Relaxed structures from a DFT study of the aqueous cleavage of the Si-Cl bond of Si(OH)3-Cl by HF; 3 further explicit waters

They can include metastable forms and fragments. Learned potentials proposed many of the starting structures.

The reactants' complex (1 Cl, 1 F, 10 H, 6 O and 1 Si atoms, singlet), relaxed in B3LYP-D4 in a continuum of water:
19
pbc="F F F"
O 0.186 0.729 2.14
Si 0.08 1.75 0.858
O 1.289 1.354 -0.138
O -1.392 1.775 0.187
Cl 0.428 3.679 1.524
F -2.527 -0.532 -0.272
O -0.635 -1.831 -0.798
O 0.715 -1.944 1.493
O 0.783 -0.09 -2.358
H -0.431 0.83 2.883
H 1.111 0.854 -0.977
H -1.867 0.917 0.018
H -0.089 -1.916 0.039
H -1.648 -1.165 -0.521
H -0.097 -1.277 -1.418
H 1.672 -2.056 1.381
H 0.602 -1.024 1.818
H 0.25 0.363 -3.032
H 1.569 -0.415 -2.827

The products' complex (1 Cl, 1 F, 10 H, 6 O and 1 Si atoms, singlet), relaxed in B3LYP-D4 in a continuum of water:
19
pbc="F F F"
O 1.226 1.287 -1.301
Si 0.243 2.002 -0.2
O -1.317 1.959 -0.615
O 0.612 1.402 1.251
Cl -2.408 -0.571 -1.892
F 0.626 3.562 -0.131
O -0.712 -0.784 2.179
O -0.515 -2.013 -0.125
O 1.774 -1.396 -1.001
H 1.126 1.502 -2.243
H -1.697 1.142 -1.042
H 0.445 -1.788 -0.471
H 1.707 -0.419 -1.119
H -1.627 -0.61 2.459
H 0.126 0.623 1.618
H -1.177 -1.542 -0.742
H -0.292 -1.237 2.929
H -0.612 -1.586 0.787
H 2.473 -1.533 -0.342

An intermediate (1 Cl, 1 F, 10 H, 6 O and 1 Si atoms, singlet), relaxed in B3LYP-D4 in a continuum of water:
19
pbc="F F F"
O 0.757 -1.829 0.004
Si -0.037 -1.058 -1.241
O -1.374 -0.131 -0.836
O 0.326 -1.366 -2.822
Cl -1.524 -2.956 -1.356
F 0.979 0.285 -1.121
O 0.856 2.704 0.255
O 0.381 -0.517 2.455
O -1.002 1.313 1.332
H 0.435 -2.728 0.174
H -2.208 -0.627 -0.833
H 0.966 -0.741 -3.199
H 1.062 1.997 -0.39
H -0.309 1.984 0.978
H 0.572 3.465 -0.275
H 1.213 -0.192 2.836
H 0.64 -1.025 1.65
H -0.457 0.625 1.883
H -1.276 0.798 0.506
